Relaxed structures from a DFT study of N on O's site next to a vacancy of Al in Al2O3 (R-3c)

They can include metastable forms, forms that only their symmetry keeps from distorting, and reference structures, such as a clean host or a free molecule. Many lattices were held, and may come from another functional. Learned potentials proposed many of the starting structures, and made any amorphous part.

A supercell with the defect (75 Al, 1 N and 113 O atoms, charge -3, net moment 1 μB), relaxed in HSE06:
189
Lattice="4.7596 10.9917 -4.3321 7.1393 -9.6178 -4.3321 -11.8989 -1.374 -4.3321" pbc="T T T"
Al -0.011 0.014 -11.053
Al 0.002 -2.749 -10.585
Al -2.502 1.277 -10.601
Al 2.388 1.361 -10.615
O -3.112 -5.381 -9.755
O -3.108 -2.849 -9.776
O -0.734 1.255 -9.753
O 4.011 1.266 -9.773
O -3.117 2.855 -9.771
O 1.644 2.855 -9.761
O -0.923 4.118 -9.752
O -0.922 -4.124 -9.747
O 1.654 -2.864 -9.741
O -0.708 -1.276 -9.735
O 4.025 -1.266 -9.732
O 1.46 0 -9.745
O -3.106 5.386 -9.743
O -3.215 -0.01 -9.639
O 6.211 0.004 -9.632
Al -4.769 -5.476 -8.923
Al 0.001 -5.5 -8.898
Al -2.375 -1.368 -8.884
Al 2.377 -1.379 -8.904
Al 7.16 -1.414 -8.915
Al -4.765 2.748 -8.877
Al -0.011 2.728 -8.924
Al 4.707 2.751 -8.91
Al -2.379 6.875 -8.899
Al 7.136 1.378 -8.666
Al -4.76 -0.001 -8.629
Al -4.755 -8.234 -8.428
Al -2.387 -4.113 -8.433
Al 2.389 -4.132 -8.408
Al 0.001 0 -8.423
Al 4.734 -0.038 -8.418
Al 9.567 0 -8.423
Al -2.383 4.112 -8.428
Al 2.368 4.123 -8.428
Al -4.752 8.26 -8.407
O 7.866 -0.11 -7.705
O 5.485 1.491 -7.697
O 8.068 2.744 -7.695
O -3.842 -9.616 -7.589
O -6.402 -8.351 -7.597
O -1.673 -8.341 -7.6
O -4.034 -6.751 -7.588
O 0.706 -6.75 -7.553
O -6.223 -5.506 -7.581
O -1.469 -5.485 -7.582
O 3.307 -5.481 -7.571
O -4.043 -4.235 -7.597
O 0.729 -4.228 -7.576
O 5.494 -4.225 -7.585
O -1.638 -2.648 -7.589
O 3.112 -2.637 -7.571
O 7.869 -2.64 -7.603
O -3.82 -1.384 -7.587
O 0.929 -1.379 -7.577
O 5.671 -1.384 -7.557
O 10.45 -1.38 -7.578
O -6.423 -0.124 -7.579
O 3.099 -0.114 -7.577
O -4.037 1.503 -7.579
O 0.741 1.486 -7.584
O 10.264 1.483 -7.561
O -1.455 2.735 -7.59
O 3.293 2.754 -7.6
O -4.025 4.024 -7.583
O 0.722 4.005 -7.59
O -6.407 5.615 -7.573
O -1.655 5.602 -7.583
O 3.107 5.605 -7.586
O 0.92 6.843 -7.6
O -3.84 6.871 -7.576
O -6.407 8.136 -7.571
O -1.644 8.13 -7.558
O -4.034 9.733 -7.578
O -6.444 -2.669 -7.537
O -1.6 -0.128 -7.547
O -6.23 2.793 -7.535
O 5.481 4.03 -7.549
Al -4.763 -2.718 -6.758
Al -2.409 1.34 -6.757
Al -7.114 1.361 -6.753
Al 2.372 -6.955 -6.689
Al -7.135 -6.897 -6.736
Al -2.385 -6.869 -6.747
Al -0.005 -2.746 -6.731
Al 4.778 -2.744 -6.716
Al 9.494 -2.736 -6.74
Al 2.401 1.392 -6.739
Al -4.754 5.488 -6.727
Al -0.002 5.492 -6.746
Al 4.75 5.483 -6.713
Al -2.267 9.707 -6.73
Al -4.767 -5.49 -6.269
Al 0.006 -5.498 -6.261
Al 4.751 -5.496 -6.278
Al -2.403 -1.371 -6.255
Al 2.382 -1.375 -6.254
Al 7.116 -1.217 -6.27
Al -0.003 2.74 -6.27
Al 4.905 2.692 -6.265
Al -9.508 2.753 -6.269
Al -2.384 6.894 -6.26
Al 2.385 6.884 -6.281
Al -7.119 -1.356 -6.248
Al -4.759 2.716 -6.245
Al 7.139 6.872 -6.248
O -3.291 -2.797 -5.466
O -7.917 0.124 -5.471
O 6.421 -8.125 -5.425
O -0.937 -6.86 -5.42
O 3.85 -6.833 -5.416
O -3.115 -5.615 -5.422
O 1.645 -5.597 -5.399
O 6.414 -5.598 -5.425
O -5.495 -4.029 -5.41
O -0.725 -4.018 -5.414
O 4.031 -4.008 -5.408
O -8.069 -2.74 -5.402
O 1.455 -2.748 -5.41
O 6.215 -2.737 -5.418
O -10.259 -1.487 -5.416
O -5.485 -1.509 -5.429
O -0.726 -1.499 -5.407
O 4.01 -1.495 -5.399
O -3.079 0.108 -5.45
O 1.652 0.112 -5.417
O -10.444 1.382 -5.424
O -5.704 1.379 -5.425
O -0.895 1.373 -5.409
O 3.845 1.371 -5.441
O 1.653 2.639 -5.423
O -7.881 2.65 -5.409
O -3.086 2.658 -5.444
O -5.478 4.236 -5.4
O -0.723 4.234 -5.425
O 4.039 4.234 -5.416
O -3.296 5.505 -5.415
O 1.463 5.494 -5.429
O 6.218 5.521 -5.394
O -0.73 6.747 -5.424
O 4.029 6.762 -5.412
O 1.656 8.342 -5.445
O 6.414 8.36 -5.408
O 3.844 9.615 -5.399
O 4.027 -9.722 -5.313
O 1.65 -8.121 -5.283
O 6.356 0.043 -5.308
O 6.377 2.718 -5.305
Al 4.785 -8.196 -4.582
Al -2.383 -4.12 -4.58
Al 2.378 -4.111 -4.567
Al -9.515 0 -4.581
Al 0.008 -0.011 -4.57
Al -2.382 4.119 -4.571
Al 2.4 4.123 -4.591
Al 4.767 8.245 -4.57
Al 4.762 -0.004 -4.548
Al -4.775 -0.026 -4.399
Al 2.359 -6.829 -4.065
Al -4.757 -2.756 -4.12
Al -0.019 -2.751 -4.076
Al 4.762 -2.746 -4.087
Al -7.137 1.37 -4.113
Al -2.332 1.367 -4.124
Al 2.39 1.377 -4.099
Al 0.005 5.49 -4.095
Al 4.761 5.494 -4.084
O -3.995 -1.349 -3.365
O -6.33 -0.017 -3.38
N -3.998 1.353 -3.367
O 3.286 -0.005 -3.257
O 0.738 1.26 -3.252
O -1.606 2.886 -3.271
O 3.113 2.872 -3.265
O 0.934 4.125 -3.258
O 3.104 5.397 -3.251
O 3.107 -5.369 -3.236
O 0.916 -4.121 -3.238
O -1.659 -2.86 -3.249
O 3.102 -2.86 -3.241
O 0.733 -1.268 -3.246
O -1.448 -0.008 -3.228
Al 2.385 -1.367 -2.397
Al -2.521 -1.323 -2.406
Al 0.011 2.753 -2.414
Al -0.018 -0.017 -1.927
